Relaxed crystal structures

MgH2 (P-31m), relaxed in HSE06:
{"group": "P-31m", "cell": {"a": 4.948, "c": 4.255}, "sites": [["Mg", "2c", "1/3", "2/3", 0], ["Mg", "1b", 0, 0, 0.5], ["H", "6k", 0.335, 0, 0.2413]]}

CaMg2H6 (P-31m), relaxed in HSE06:
{"group": "P-31m", "cell": {"a": 5.079, "c": 4.79}, "sites": [["Mg", "2c", "1/3", "2/3", 0], ["Ca", "1b", 0, 0, 0.5], ["H", "6k", 0.3603, 0, 0.2208]]}

MgBe2H6 (P-31m), relaxed in HSE06:
{"group": "P-31m", "cell": {"a": 4.146, "c": 4.103}, "sites": [["Be", "2c", "1/3", "2/3", 0], ["Mg", "1b", 0, 0, 0.5], ["H", "6k", 0.367, 0, 0.2161]]}

MgBe2H6 (P-31m), relaxed in r2SCAN:
{"group": "P-31m", "cell": {"a": 4.156, "c": 4.095}, "sites": [["Be", "2c", "1/3", "2/3", 0], ["Mg", "1b", 0, 0, 0.5], ["H", "6k", 0.3668, 0, 0.2161]]}

PdGe2O6 (P-31m), relaxed in HSE06:
{"group": "P-31m", "cell": {"a": 4.841, "c": 4.219}, "sites": [["Ge", "2c", "1/3", "2/3", 0], ["Pd", "1b", 0, 0, 0.5], ["O", "6k", 0.348, 0, 0.2392]]}
